Relaxed crystal structures

CuSbS2 (Pnma), relaxed in r2SCAN+rVV10:
{"group": "Pnma", "cell": {"a": 6.151, "b": 3.857, "c": 14.219}, "sites": [["Cu", "4c", 0.5565, 0.75, 0.1841], ["Sb", "4c", 0.2228, 0.25, 0.0492], ["S", "4c", 0.6147, 0.25, 0.0946], ["S", "4c", 0.1699, 0.75, 0.1685]]}

Ba2SbCl (Pnma), relaxed in r2SCAN+rVV10:
{"group": "Pnma", "cell": {"a": 16.968, "b": 5.06, "c": 7.103}, "sites": [["Sb", "4c", 0.1519, 0.25, 0.0874], ["Cl", "4c", 0.4228, 0.25, 0.1248], ["Ba", "4c", 0.2068, 0.25, 0.5877], ["Ba", "4c", 0.4727, 0.25, 0.7138]]}

Ba2SbCl (Pnma), relaxed in r2SCAN+rVV10:
{"group": "Pnma", "cell": {"a": 8.238, "b": 4.78, "c": 15.899}, "sites": [["Ba", "4c", 0.3491, 0.75, 0.245], ["Ba", "4c", 0.7317, 0.75, 0.0007], ["Sb", "4c", 0.5945, 0.25, 0.1444], ["Cl", "4c", 0.085, 0.75, 0.0957]]}

Ba2PCl (Pnma), relaxed in r2SCAN+rVV10:
{"group": "Pnma", "cell": {"a": 8.028, "b": 4.433, "c": 15.348}, "sites": [["Ba", "4c", 0.3447, 0.75, 0.2432], ["Ba", "4c", 0.7125, 0.75, 0.0106], ["P", "4c", 0.5762, 0.25, 0.1445], ["Cl", "4c", 0.0798, 0.75, 0.0931]]}

BaSrSbCl (Pnma), relaxed in r2SCAN+rVV10:
{"group": "Pnma", "cell": {"a": 7.993, "b": 4.655, "c": 15.561}, "sites": [["Ba", "4c", 0.3469, 0.75, 0.244], ["Sr", "4c", 0.7298, 0.75, 0.0014], ["Sb", "4c", 0.5939, 0.25, 0.1383], ["Cl", "4c", 0.0837, 0.75, 0.0888]]}

BaLaPS (Pnma), relaxed in r2SCAN+rVV10:
{"group": "Pnma", "cell": {"a": 7.603, "b": 4.27, "c": 15.166}, "sites": [["Ba", "4c", 0.3592, 0.75, 0.2397], ["La", "4c", 0.7382, 0.75, 0.0054], ["P", "4c", 0.579, 0.25, 0.1233], ["S", "4c", 0.0871, 0.75, 0.0919]]}

BaLaPS (P4/nmm), relaxed in r2SCAN+rVV10:
{"group": "P4/nmm", "origin": 2, "cell": {"a": 4.384, "c": 12.487}, "sites": [["Ba", "2c", 0.25, 0.25, 0.1275], ["La", "2c", 0.25, 0.25, 0.6199], ["P", "2c", 0.25, 0.25, 0.3831], ["S", "2c", 0.25, 0.25, 0.8641]]}

CaLaNS (Pnma), relaxed in r2SCAN+rVV10:
{"group": "Pnma", "cell": {"a": 21.912, "b": 3.885, "c": 3.895}, "sites": [["Ca", "4c", 0.0707, 0.25, 0.2555], ["S", "4c", 0.0611, 0.75, 0.7516], ["La", "4c", 0.1945, 0.75, 0.8118], ["N", "4c", 0.1943, 0.25, 0.2245]]}

Ba2SbCl (P21/c), relaxed in r2SCAN+rVV10:
{"group": "P2_1/c", "cell": {"a": 8.689, "b": 9.068, "c": 8.296, "beta": 106.8}, "sites": [["Sb", "4e", 0.2934, 0.0604, 0.1866], ["Cl", "4e", 0.1605, 0.6313, 0.1207], ["Ba", "4e", 0.0585, 0.3613, 0.2817], ["Ba", "4e", 0.4349, 0.7463, -0.0275]]}
